Relaxed structures from a DFT study of an adlayer of EtCp on Ru(0001)

They can include metastable forms and reference structures, such as a clean host or a free molecule. Learned potentials proposed many of the starting structures, and made any amorphous part.

A slab (C7H9Ru100), relaxed in rev-vdW-DF2 with the first 50 atoms held:
116
Lattice="13.5531 0 0 -6.7765 11.7373 0 0 0 27.5" pbc="T T F"
Ru 0 1.565 6
Ru 2.711 1.565 6
Ru 5.421 1.565 6
Ru 8.132 1.565 6
Ru 10.842 1.565 6
Ru -1.355 3.912 6
Ru 1.355 3.912 6
Ru 4.066 3.912 6
Ru 6.777 3.912 6
Ru 9.487 3.912 6
Ru -2.711 6.26 6
Ru 0 6.26 6
Ru 2.711 6.26 6
Ru 5.421 6.26 6
Ru 8.132 6.26 6
Ru -4.066 8.607 6
Ru -1.355 8.607 6
Ru 1.355 8.607 6
Ru 4.066 8.607 6
Ru 6.776 8.607 6
Ru -5.421 10.955 6
Ru -2.711 10.955 6
Ru 0 10.955 6
Ru 2.711 10.955 6
Ru 5.421 10.955 6
Ru 1.355 0.782 8.138
Ru 4.066 0.782 8.138
Ru 6.777 0.782 8.138
Ru 9.487 0.782 8.138
Ru 12.198 0.782 8.138
Ru 0 3.13 8.138
Ru 2.711 3.13 8.138
Ru 5.421 3.13 8.138
Ru 8.132 3.13 8.138
Ru 10.843 3.13 8.138
Ru -1.355 5.477 8.138
Ru 1.355 5.477 8.138
Ru 4.066 5.477 8.138
Ru 6.777 5.477 8.138
Ru 9.487 5.477 8.138
Ru -2.711 7.825 8.138
Ru 0 7.825 8.138
Ru 2.711 7.825 8.138
Ru 5.421 7.825 8.138
Ru 8.132 7.825 8.138
Ru -4.066 10.172 8.138
Ru -1.355 10.172 8.138
Ru 1.355 10.172 8.138
Ru 4.066 10.172 8.138
Ru 6.777 10.172 8.138
Ru -0.002 1.566 10.275
Ru 2.711 1.568 10.277
Ru 5.418 1.567 10.269
Ru 8.13 1.567 10.279
Ru 10.843 1.565 10.275
Ru -1.355 3.91 10.284
Ru 1.357 3.913 10.278
Ru 4.068 3.914 10.275
Ru 6.775 3.915 10.275
Ru 9.484 3.912 10.282
Ru -2.708 6.26 10.273
Ru 0.003 6.254 10.263
Ru 2.709 6.26 10.269
Ru 5.421 6.258 10.275
Ru 8.126 6.259 10.268
Ru -4.07 8.612 10.273
Ru -1.352 8.61 10.254
Ru 1.353 8.604 10.276
Ru 4.065 8.606 10.279
Ru 6.772 8.607 10.281
Ru -5.426 10.958 10.285
Ru -2.718 10.962 10.265
Ru -0.005 10.954 10.276
Ru 2.712 10.956 10.283
Ru 5.42 10.956 10.275
Ru 1.359 0.785 12.343
Ru 4.064 0.812 12.338
Ru 6.778 0.8 12.335
Ru 9.486 0.785 12.342
Ru 12.198 0.783 12.341
Ru 0.004 3.132 12.344
Ru 2.711 3.131 12.339
Ru 5.423 3.129 12.343
Ru 8.131 3.127 12.342
Ru 10.841 3.133 12.341
Ru -1.337 5.429 12.337
Ru 1.38 5.463 12.337
Ru 4.064 5.48 12.342
Ru 6.775 5.476 12.343
Ru 9.469 5.454 12.334
Ru -2.735 7.811 12.341
Ru 2.726 7.818 12.337
Ru 5.419 7.824 12.343
Ru 8.097 7.821 12.335
Ru -4.107 10.209 12.342
Ru 1.395 10.191 12.326
Ru 4.066 10.169 12.343
Ru 6.778 10.17 12.342
Ru 0.01 7.827 12.405
Ru -1.342 10.185 12.384
C -2.429 9.314 14.438
C -1.166 7.353 14.47
C -2.548 7.856 14.476
C -0.243 8.457 14.527
C -1.039 9.704 14.509
H -0.916 6.343 14.811
H -3.251 9.97 14.751
H 9.85 6.103 14.94
H 8.934 7.616 14.985
H 0.738 8.392 15
H -0.708 10.618 15.002
C -3.644 7.165 15.253
C -3.431 7.245 16.771
H -2.485 6.765 17.064
H -3.401 8.291 17.11
H 9.304 6.738 17.303

A slab (C7H9Ru100), relaxed in rev-vdW-DF2 with the first 50 atoms held:
116
Lattice="13.5531 0 0 -6.7765 11.7373 0 0 0 27.5" pbc="T T F"
Ru 0 1.565 6
Ru 2.711 1.565 6
Ru 5.421 1.565 6
Ru 8.132 1.565 6
Ru 10.842 1.565 6
Ru -1.355 3.912 6
Ru 1.355 3.912 6
Ru 4.066 3.912 6
Ru 6.777 3.912 6
Ru 9.487 3.912 6
Ru -2.711 6.26 6
Ru 0 6.26 6
Ru 2.711 6.26 6
Ru 5.421 6.26 6
Ru 8.132 6.26 6
Ru -4.066 8.607 6
Ru -1.355 8.607 6
Ru 1.355 8.607 6
Ru 4.066 8.607 6
Ru 6.776 8.607 6
Ru -5.421 10.955 6
Ru -2.711 10.955 6
Ru 0 10.955 6
Ru 2.711 10.955 6
Ru 5.421 10.955 6
Ru 1.355 0.782 8.138
Ru 4.066 0.782 8.138
Ru 6.777 0.782 8.138
Ru 9.487 0.782 8.138
Ru 12.198 0.782 8.138
Ru 0 3.13 8.138
Ru 2.711 3.13 8.138
Ru 5.421 3.13 8.138
Ru 8.132 3.13 8.138
Ru 10.843 3.13 8.138
Ru -1.355 5.477 8.138
Ru 1.355 5.477 8.138
Ru 4.066 5.477 8.138
Ru 6.777 5.477 8.138
Ru 9.487 5.477 8.138
Ru -2.711 7.825 8.138
Ru 0 7.825 8.138
Ru 2.711 7.825 8.138
Ru 5.421 7.825 8.138
Ru 8.132 7.825 8.138
Ru -4.066 10.172 8.138
Ru -1.355 10.172 8.138
Ru 1.355 10.172 8.138
Ru 4.066 10.172 8.138
Ru 6.777 10.172 8.138
Ru -0.007 1.562 10.273
Ru 2.71 1.562 10.26
Ru 5.428 1.565 10.263
Ru 8.131 1.563 10.278
Ru 10.84 1.565 10.275
Ru -1.362 3.916 10.285
Ru 1.353 3.918 10.276
Ru 4.066 3.912 10.271
Ru 6.778 3.915 10.284
Ru 9.486 3.912 10.276
Ru -2.711 6.261 10.276
Ru -0.002 6.263 10.275
Ru 2.706 6.262 10.27
Ru 5.421 6.263 10.278
Ru 8.13 6.26 10.273
Ru -4.067 8.606 10.283
Ru -1.355 8.61 10.278
Ru 1.356 8.61 10.275
Ru 4.064 8.609 10.275
Ru 6.775 8.608 10.278
Ru -5.423 10.962 10.277
Ru -2.708 10.957 10.27
Ru -0.002 10.957 10.268
Ru 2.709 10.951 10.274
Ru 5.418 10.958 10.273
Ru 6.801 0.77 12.336
Ru 9.484 0.782 12.34
Ru 12.161 0.758 12.338
Ru 5.469 3.139 12.332
Ru 8.132 3.124 12.343
Ru 10.817 3.132 12.336
Ru 2.716 3.154 12.341
Ru -1.364 5.496 12.339
Ru 1.351 5.522 12.333
Ru 4.075 5.503 12.332
Ru 6.771 5.478 12.341
Ru 9.487 5.477 12.339
Ru -2.707 7.826 12.343
Ru 0 7.825 12.343
Ru 2.711 7.821 12.342
Ru 5.42 7.826 12.342
Ru 8.129 7.827 12.341
Ru -4.059 10.128 12.324
Ru -1.342 10.161 12.336
Ru 1.352 10.174 12.343
Ru 4.065 10.169 12.342
Ru 6.763 10.153 12.334
Ru 1.354 0.757 12.385
Ru 4.068 0.775 12.407
Ru -0.044 3.15 12.358
H -0.294 3.327 14.279
C 3.367 0.559 14.528
C 1.892 0.664 14.544
C 3.897 1.892 14.486
C 1.549 2.062 14.549
C 2.78 2.844 14.478
H 12.54 0.876 14.831
H 4.896 2.162 14.834
C 0.254 2.646 15.031
H 2.858 3.817 14.969
H -2.882 11.448 14.965
H -5.514 11.635 14.996
C -0.762 1.656 15.578
H 11.854 2.166 15.841
H 0.5 3.413 15.79
H -0.373 1.147 16.473

A slab (C7H9Ru100), relaxed in rev-vdW-DF2 with the first 50 atoms held:
116
Lattice="13.5531 0 0 -6.7765 11.7373 0 0 0 27.5" pbc="T T F"
Ru 0 1.565 6
Ru 2.711 1.565 6
Ru 5.421 1.565 6
Ru 8.132 1.565 6
Ru 10.842 1.565 6
Ru -1.355 3.912 6
Ru 1.355 3.912 6
Ru 4.066 3.912 6
Ru 6.777 3.912 6
Ru 9.487 3.912 6
Ru -2.711 6.26 6
Ru 0 6.26 6
Ru 2.711 6.26 6
Ru 5.421 6.26 6
Ru 8.132 6.26 6
Ru -4.066 8.607 6
Ru -1.355 8.607 6
Ru 1.355 8.607 6
Ru 4.066 8.607 6
Ru 6.776 8.607 6
Ru -5.421 10.955 6
Ru -2.711 10.955 6
Ru 0 10.955 6
Ru 2.711 10.955 6
Ru 5.421 10.955 6
Ru 1.355 0.782 8.138
Ru 4.066 0.782 8.138
Ru 6.777 0.782 8.138
Ru 9.487 0.782 8.138
Ru 12.198 0.782 8.138
Ru 0 3.13 8.138
Ru 2.711 3.13 8.138
Ru 5.421 3.13 8.138
Ru 8.132 3.13 8.138
Ru 10.843 3.13 8.138
Ru -1.355 5.477 8.138
Ru 1.355 5.477 8.138
Ru 4.066 5.477 8.138
Ru 6.777 5.477 8.138
Ru 9.487 5.477 8.138
Ru -2.711 7.825 8.138
Ru 0 7.825 8.138
Ru 2.711 7.825 8.138
Ru 5.421 7.825 8.138
Ru 8.132 7.825 8.138
Ru -4.066 10.172 8.138
Ru -1.355 10.172 8.138
Ru 1.355 10.172 8.138
Ru 4.066 10.172 8.138
Ru 6.777 10.172 8.138
Ru -0.006 1.563 10.251
Ru 2.711 1.561 10.253
Ru 5.422 1.567 10.276
Ru 8.131 1.565 10.272
Ru 10.837 1.567 10.274
Ru -1.359 3.915 10.276
Ru 1.355 3.913 10.273
Ru 4.066 3.914 10.278
Ru 6.779 3.913 10.277
Ru 9.483 3.914 10.276
Ru -2.711 6.267 10.281
Ru 0 6.262 10.276
Ru 2.708 6.261 10.278
Ru 5.419 6.263 10.279
Ru 8.13 6.265 10.273
Ru -4.064 8.602 10.282
Ru -1.357 8.611 10.272
Ru 1.355 8.614 10.274
Ru 4.064 8.609 10.274
Ru 6.774 8.607 10.277
Ru -5.424 10.954 10.272
Ru -2.705 10.956 10.28
Ru 0.002 10.953 10.275
Ru 2.705 10.954 10.274
Ru 5.418 10.955 10.278
Ru 4.108 0.778 12.333
Ru 6.775 0.787 12.342
Ru 9.49 0.783 12.34
Ru 12.162 0.77 12.335
Ru 5.452 3.141 12.333
Ru 8.132 3.127 12.342
Ru 10.811 3.144 12.332
Ru -1.376 5.498 12.331
Ru 1.353 5.512 12.331
Ru 4.085 5.497 12.334
Ru 6.777 5.481 12.34
Ru 9.486 5.481 12.34
Ru -2.7 7.822 12.343
Ru 0 7.829 12.342
Ru 2.711 7.828 12.341
Ru 5.416 7.83 12.345
Ru 8.126 7.816 12.337
Ru -4.06 10.154 12.345
Ru -1.343 10.173 12.338
Ru 1.355 10.175 12.344
Ru 4.066 10.175 12.341
Ru 6.755 10.152 12.331
Ru 1.348 0.771 12.354
Ru -0.013 3.146 12.402
Ru 2.728 3.141 12.411
C 0.195 2.026 14.443
C 1.373 1.132 14.481
C 2.537 2.046 14.475
C 0.614 3.403 14.509
C 2.092 3.413 14.522
H -4.293 10.1 14.471
H -0.78 1.684 14.805
H 3.52 1.735 14.839
H 0.017 4.189 14.973
H 2.672 4.217 14.977
H -6.395 11.131 15.251
C -4.279 10.728 15.4
C -5.458 11.687 15.435
H -3.303 11.231 15.451
H -4.336 9.997 16.221
H 1.235 0.361 16.462

A slab (C7H9Ru100), relaxed in rev-vdW-DF2 with the first 50 atoms held:
116
Lattice="13.5531 0 0 -6.7765 11.7373 0 0 0 27.5" pbc="T T F"
Ru 0 1.565 6
Ru 2.711 1.565 6
Ru 5.421 1.565 6
Ru 8.132 1.565 6
Ru 10.842 1.565 6
Ru -1.355 3.912 6
Ru 1.355 3.912 6
Ru 4.066 3.912 6
Ru 6.777 3.912 6
Ru 9.487 3.912 6
Ru -2.711 6.26 6
Ru 0 6.26 6
Ru 2.711 6.26 6
Ru 5.421 6.26 6
Ru 8.132 6.26 6
Ru -4.066 8.607 6
Ru -1.355 8.607 6
Ru 1.355 8.607 6
Ru 4.066 8.607 6
Ru 6.776 8.607 6
Ru -5.421 10.955 6
Ru -2.711 10.955 6
Ru 0 10.955 6
Ru 2.711 10.955 6
Ru 5.421 10.955 6
Ru 1.355 0.782 8.138
Ru 4.066 0.782 8.138
Ru 6.777 0.782 8.138
Ru 9.487 0.782 8.138
Ru 12.198 0.782 8.138
Ru 0 3.13 8.138
Ru 2.711 3.13 8.138
Ru 5.421 3.13 8.138
Ru 8.132 3.13 8.138
Ru 10.843 3.13 8.138
Ru -1.355 5.477 8.138
Ru 1.355 5.477 8.138
Ru 4.066 5.477 8.138
Ru 6.777 5.477 8.138
Ru 9.487 5.477 8.138
Ru -2.711 7.825 8.138
Ru 0 7.825 8.138
Ru 2.711 7.825 8.138
Ru 5.421 7.825 8.138
Ru 8.132 7.825 8.138
Ru -4.066 10.172 8.138
Ru -1.355 10.172 8.138
Ru 1.355 10.172 8.138
Ru 4.066 10.172 8.138
Ru 6.777 10.172 8.138
Ru 0.004 1.563 10.273
Ru 2.709 1.562 10.272
Ru 5.42 1.563 10.275
Ru 8.13 1.562 10.27
Ru 10.839 1.562 10.275
Ru -1.354 3.916 10.26
Ru 1.349 3.908 10.277
Ru 4.066 3.911 10.278
Ru 6.772 3.912 10.279
Ru 9.486 3.915 10.272
Ru -2.716 6.268 10.264
Ru -0.004 6.263 10.269
Ru 2.712 6.26 10.283
Ru 5.42 6.26 10.272
Ru 8.127 6.262 10.284
Ru -4.064 8.609 10.278
Ru -1.357 8.607 10.269
Ru 1.352 8.607 10.278
Ru 4.065 8.609 10.277
Ru 6.777 8.609 10.277
Ru 5.421 10.949 10.286
Ru -5.422 10.954 10.275
Ru -2.708 10.957 10.274
Ru -0.003 10.956 10.275
Ru 2.708 10.954 10.275
Ru 1.397 0.764 12.337
Ru 4.067 0.783 12.343
Ru 6.78 0.783 12.343
Ru 9.447 0.76 12.332
Ru 2.735 3.129 12.334
Ru 5.421 3.126 12.344
Ru 8.105 3.127 12.333
Ru 10.819 3.123 12.34
Ru 1.392 5.504 12.324
Ru 4.066 5.473 12.341
Ru 6.778 5.474 12.341
Ru 9.452 5.514 12.331
Ru 0.001 7.842 12.336
Ru 2.709 7.828 12.342
Ru 5.422 7.825 12.34
Ru 8.136 7.828 12.343
Ru -2.713 7.851 12.337
Ru -4.064 10.17 12.339
Ru -1.354 10.171 12.343
Ru 1.357 10.17 12.342
Ru 4.053 10.158 12.338
Ru 6.788 10.151 12.337
Ru 12.204 0.736 12.36
Ru 0.022 3.142 12.384
Ru -1.349 5.484 12.407
H 12.18 0.425 14.277
C -1.208 2.655 14.548
C 11.051 3.328 14.478
C -0.171 3.653 14.543
C -2.239 4.771 14.485
C -0.819 4.982 14.528
H 1.104 1.034 14.834
H -2.974 5.501 14.831
C 12.489 1.241 15.03
H 10.169 2.906 14.966
H 0.808 3.493 14.995
H -0.352 5.864 14.967
C 0.302 0.861 15.58
H 11.701 1.067 15.787
H -6.446 11.533 15.847
H 0.545 1.456 16.473

A slab (C7H9Ru100), relaxed in rev-vdW-DF2 with the first 50 atoms held:
116
Lattice="13.5531 0 0 -6.7765 11.7373 0 0 0 27.5" pbc="T T F"
Ru 0 1.565 6
Ru 2.711 1.565 6
Ru 5.421 1.565 6
Ru 8.132 1.565 6
Ru 10.842 1.565 6
Ru -1.355 3.912 6
Ru 1.355 3.912 6
Ru 4.066 3.912 6
Ru 6.777 3.912 6
Ru 9.487 3.912 6
Ru -2.711 6.26 6
Ru 0 6.26 6
Ru 2.711 6.26 6
Ru 5.421 6.26 6
Ru 8.132 6.26 6
Ru -4.066 8.607 6
Ru -1.355 8.607 6
Ru 1.355 8.607 6
Ru 4.066 8.607 6
Ru 6.776 8.607 6
Ru -5.421 10.955 6
Ru -2.711 10.955 6
Ru 0 10.955 6
Ru 2.711 10.955 6
Ru 5.421 10.955 6
Ru 1.355 0.782 8.138
Ru 4.066 0.782 8.138
Ru 6.777 0.782 8.138
Ru 9.487 0.782 8.138
Ru 12.198 0.782 8.138
Ru 0 3.13 8.138
Ru 2.711 3.13 8.138
Ru 5.421 3.13 8.138
Ru 8.132 3.13 8.138
Ru 10.843 3.13 8.138
Ru -1.355 5.477 8.138
Ru 1.355 5.477 8.138
Ru 4.066 5.477 8.138
Ru 6.777 5.477 8.138
Ru 9.487 5.477 8.138
Ru -2.711 7.825 8.138
Ru 0 7.825 8.138
Ru 2.711 7.825 8.138
Ru 5.421 7.825 8.138
Ru 8.132 7.825 8.138
Ru -4.066 10.172 8.138
Ru -1.355 10.172 8.138
Ru 1.355 10.172 8.138
Ru 4.066 10.172 8.138
Ru 6.777 10.172 8.138
Ru -0.008 1.562 10.273
Ru 2.71 1.563 10.26
Ru 5.427 1.565 10.264
Ru 8.13 1.563 10.278
Ru 10.84 1.565 10.275
Ru -1.362 3.916 10.285
Ru 1.353 3.918 10.275
Ru 4.066 3.911 10.272
Ru 6.778 3.915 10.283
Ru 9.486 3.912 10.276
Ru -2.711 6.261 10.276
Ru -0.002 6.263 10.275
Ru 2.706 6.262 10.27
Ru 5.421 6.263 10.279
Ru 8.13 6.261 10.273
Ru -4.067 8.606 10.283
Ru -1.355 8.611 10.278
Ru 1.357 8.61 10.275
Ru 4.064 8.608 10.275
Ru 6.774 8.608 10.278
Ru -5.423 10.961 10.276
Ru -2.708 10.956 10.269
Ru -0.002 10.957 10.268
Ru 2.709 10.951 10.274
Ru 5.417 10.959 10.273
Ru 6.799 0.771 12.337
Ru 9.484 0.782 12.34
Ru 12.16 0.758 12.338
Ru 5.469 3.139 12.33
Ru 8.133 3.125 12.343
Ru 10.817 3.132 12.336
Ru 2.719 3.153 12.344
Ru -1.364 5.497 12.339
Ru 1.353 5.523 12.333
Ru 4.075 5.502 12.333
Ru 6.772 5.478 12.341
Ru 9.487 5.477 12.339
Ru -2.706 7.826 12.343
Ru 0 7.825 12.343
Ru 2.711 7.822 12.342
Ru 5.42 7.826 12.342
Ru 8.129 7.827 12.341
Ru -4.058 10.128 12.324
Ru -1.341 10.161 12.336
Ru 1.352 10.174 12.343
Ru 4.066 10.17 12.342
Ru 6.762 10.154 12.334
Ru 1.35 0.756 12.378
Ru 4.067 0.777 12.412
Ru -0.042 3.151 12.359
H -0.289 3.365 14.26
C 3.32 0.524 14.528
C 1.85 0.677 14.536
C 3.896 1.838 14.494
C 1.553 2.086 14.543
C 2.809 2.827 14.481
H 12.532 0.951 14.897
H 4.899 2.072 14.856
C 0.274 2.706 15.022
H 2.917 3.796 14.975
H -2.958 11.391 14.955
H -5.582 11.669 14.989
C -0.747 1.747 15.616
H 0.54 3.497 15.748
H 11.883 2.279 15.882
H -0.347 1.26 16.519

A slab (C14H18Ru100), relaxed in rev-vdW-DF2 with the first 50 atoms held:
132
Lattice="13.5531 0 0 -6.7765 11.7373 0 0 0 27.5" pbc="T T F"
Ru 0 1.565 6
Ru 2.711 1.565 6
Ru 5.421 1.565 6
Ru 8.132 1.565 6
Ru 10.842 1.565 6
Ru -1.355 3.912 6
Ru 1.355 3.912 6
Ru 4.066 3.912 6
Ru 6.777 3.912 6
Ru 9.487 3.912 6
Ru -2.711 6.26 6
Ru 0 6.26 6
Ru 2.711 6.26 6
Ru 5.421 6.26 6
Ru 8.132 6.26 6
Ru -4.066 8.607 6
Ru -1.355 8.607 6
Ru 1.355 8.607 6
Ru 4.066 8.607 6
Ru 6.776 8.607 6
Ru -5.421 10.955 6
Ru -2.711 10.955 6
Ru 0 10.955 6
Ru 2.711 10.955 6
Ru 5.421 10.955 6
Ru 1.355 0.782 8.138
Ru 4.066 0.782 8.138
Ru 6.777 0.782 8.138
Ru 9.487 0.782 8.138
Ru 12.198 0.782 8.138
Ru 0 3.13 8.138
Ru 2.711 3.13 8.138
Ru 5.421 3.13 8.138
Ru 8.132 3.13 8.138
Ru 10.843 3.13 8.138
Ru -1.355 5.477 8.138
Ru 1.355 5.477 8.138
Ru 4.066 5.477 8.138
Ru 6.777 5.477 8.138
Ru 9.487 5.477 8.138
Ru -2.711 7.825 8.138
Ru 0 7.825 8.138
Ru 2.711 7.825 8.138
Ru 5.421 7.825 8.138
Ru 8.132 7.825 8.138
Ru -4.066 10.172 8.138
Ru -1.355 10.172 8.138
Ru 1.355 10.172 8.138
Ru 4.066 10.172 8.138
Ru 6.777 10.172 8.138
Ru 0.005 1.563 10.271
Ru 2.705 1.567 10.28
Ru 5.413 1.569 10.266
Ru 8.126 1.562 10.27
Ru 10.843 1.563 10.287
Ru -1.353 3.915 10.261
Ru 1.349 3.908 10.279
Ru 4.067 3.914 10.281
Ru 6.771 3.913 10.27
Ru 9.486 3.917 10.275
Ru -2.718 6.268 10.269
Ru -0.004 6.257 10.282
Ru 2.713 6.259 10.285
Ru 5.423 6.26 10.271
Ru 8.126 6.264 10.284
Ru -4.068 8.609 10.271
Ru -1.355 8.613 10.267
Ru 1.357 8.602 10.267
Ru 4.064 8.609 10.268
Ru 6.778 8.607 10.274
Ru 2.708 10.949 10.271
Ru 5.421 10.947 10.29
Ru -5.427 10.955 10.28
Ru -2.71 10.96 10.272
Ru 0.001 10.956 10.256
Ru 1.39 0.767 12.333
Ru 4.029 0.826 12.338
Ru 9.494 0.771 12.316
Ru 2.737 3.131 12.338
Ru 8.104 3.147 12.325
Ru 10.825 3.122 12.341
Ru 5.421 3.158 12.339
Ru 1.396 5.503 12.327
Ru 4.068 5.474 12.341
Ru 6.781 5.472 12.341
Ru 9.449 5.514 12.335
Ru -2.729 7.831 12.327
Ru 0.025 7.802 12.324
Ru 2.735 7.81 12.337
Ru 5.421 7.827 12.34
Ru 8.135 7.822 12.343
Ru -4.091 10.161 12.338
Ru 4.074 10.152 12.334
Ru 6.78 10.152 12.337
Ru 12.206 0.73 12.353
Ru 6.793 0.796 12.385
Ru 0.017 3.137 12.403
Ru -1.348 5.487 12.402
Ru -1.375 10.158 12.361
Ru 1.362 10.164 12.423
H 12.257 0.479 14.365
C -1.025 11.646 14.449
C 7.122 0.367 14.507
C 11.077 3.289 14.476
C -2.286 4.741 14.465
C -0.877 5.027 14.524
C 0.339 9.747 14.475
C -1.077 10.183 14.495
C 1.201 10.898 14.533
C -1.146 2.683 14.575
C -0.166 3.729 14.567
H -3.941 10.266 14.625
H 4.909 0.538 14.754
H 1.191 1.084 14.799
H -3.064 5.437 14.79
H 0.634 8.767 14.861
H 7.402 1.3 14.999
H 10.217 2.835 14.976
H 0.828 3.624 15.002
H -0.464 5.927 14.98
H -2.205 8.408 14.952
H 2.189 10.884 14.995
C 12.591 1.287 15.097
C -2.058 9.424 15.375
C 0.431 0.93 15.591
C -3.411 10.086 15.588
H 11.848 1.139 15.905
H -6.299 11.611 15.89
H -3.321 11.063 16.087
H -4.071 9.447 16.19
H -1.58 9.275 16.364
H 0.719 1.554 16.452

A slab (C14H18Ru100), relaxed in rev-vdW-DF2 with the first 50 atoms held:
132
Lattice="13.5531 0 0 -6.7765 11.7373 0 0 0 27.5" pbc="T T F"
Ru 0 1.565 6
Ru 2.711 1.565 6
Ru 5.421 1.565 6
Ru 8.132 1.565 6
Ru 10.842 1.565 6
Ru -1.355 3.912 6
Ru 1.355 3.912 6
Ru 4.066 3.912 6
Ru 6.777 3.912 6
Ru 9.487 3.912 6
Ru -2.711 6.26 6
Ru 0 6.26 6
Ru 2.711 6.26 6
Ru 5.421 6.26 6
Ru 8.132 6.26 6
Ru -4.066 8.607 6
Ru -1.355 8.607 6
Ru 1.355 8.607 6
Ru 4.066 8.607 6
Ru 6.776 8.607 6
Ru -5.421 10.955 6
Ru -2.711 10.955 6
Ru 0 10.955 6
Ru 2.711 10.955 6
Ru 5.421 10.955 6
Ru 1.355 0.782 8.138
Ru 4.066 0.782 8.138
Ru 6.777 0.782 8.138
Ru 9.487 0.782 8.138
Ru 12.198 0.782 8.138
Ru 0 3.13 8.138
Ru 2.711 3.13 8.138
Ru 5.421 3.13 8.138
Ru 8.132 3.13 8.138
Ru 10.843 3.13 8.138
Ru -1.355 5.477 8.138
Ru 1.355 5.477 8.138
Ru 4.066 5.477 8.138
Ru 6.777 5.477 8.138
Ru 9.487 5.477 8.138
Ru -2.711 7.825 8.138
Ru 0 7.825 8.138
Ru 2.711 7.825 8.138
Ru 5.421 7.825 8.138
Ru 8.132 7.825 8.138
Ru -4.066 10.172 8.138
Ru -1.355 10.172 8.138
Ru 1.355 10.172 8.138
Ru 4.066 10.172 8.138
Ru 6.777 10.172 8.138
Ru -0.006 1.562 10.236
Ru 2.709 1.56 10.266
Ru 5.423 1.567 10.273
Ru 8.13 1.573 10.276
Ru 10.838 1.566 10.276
Ru -1.349 3.92 10.266
Ru 1.361 3.912 10.266
Ru 4.064 3.912 10.283
Ru 6.777 3.907 10.273
Ru 9.479 3.912 10.26
Ru -2.703 6.267 10.273
Ru 0.004 6.264 10.286
Ru 2.712 6.261 10.276
Ru 5.417 6.264 10.285
Ru 8.13 6.261 10.271
Ru -4.062 8.609 10.273
Ru -1.354 8.612 10.278
Ru 1.356 8.613 10.272
Ru 4.064 8.61 10.272
Ru 6.774 8.609 10.28
Ru -5.42 10.956 10.272
Ru -2.709 10.957 10.276
Ru 0.005 10.956 10.278
Ru 2.707 10.953 10.283
Ru 5.42 10.953 10.275
Ru 9.489 0.739 12.326
Ru 12.176 0.746 12.332
Ru 4.104 0.77 12.327
Ru 6.768 0.766 12.337
Ru 5.429 3.122 12.332
Ru -1.321 5.517 12.333
Ru 1.354 5.511 12.332
Ru 4.076 5.499 12.333
Ru 6.734 5.5 12.332
Ru 9.475 5.506 12.343
Ru -0.001 7.828 12.343
Ru 2.712 7.822 12.34
Ru 5.414 7.833 12.342
Ru -2.696 7.86 12.338
Ru 8.124 7.852 12.328
Ru -4.054 10.142 12.332
Ru 6.769 10.141 12.333
Ru -1.348 10.175 12.342
Ru 1.356 10.174 12.345
Ru 4.076 10.176 12.342
Ru 1.361 0.759 12.379
Ru 0.021 3.135 12.351
Ru 2.735 3.128 12.432
Ru 8.138 3.124 12.444
Ru 10.832 3.12 12.352
C 0.368 1.632 14.415
C 10.646 4.511 14.392
C 1.687 1.024 14.503
C 2.645 2.157 14.515
C 0.474 3.087 14.462
C 10.394 3.086 14.478
C 1.917 3.393 14.523
C 9.383 5.226 14.474
H 5.777 2.927 14.644
C 8.926 2.924 14.589
C 8.321 4.219 14.619
H -0.531 1.09 14.734
H -1.955 4.983 14.666
H 6.499 5.391 14.656
H 3.649 2.048 14.928
H 2.302 4.324 14.943
H 8.469 2.031 15.017
H 11.079 2.394 14.972
H -0.254 3.691 15.008
H 9.306 6.204 14.957
H -3.9 11.037 15.005
H -5.645 10.787 15.128
C 7.018 4.608 15.266
C -4.843 11.518 15.331
C 6.047 3.481 15.571
H 5.121 3.873 16.014
H 7.275 5.139 16.204
H 6.482 2.741 16.261
C 1.999 0.088 16.833
H 2.82 0.784 17.063
H 1.061 0.546 17.182
H -4.612 10.905 17.411
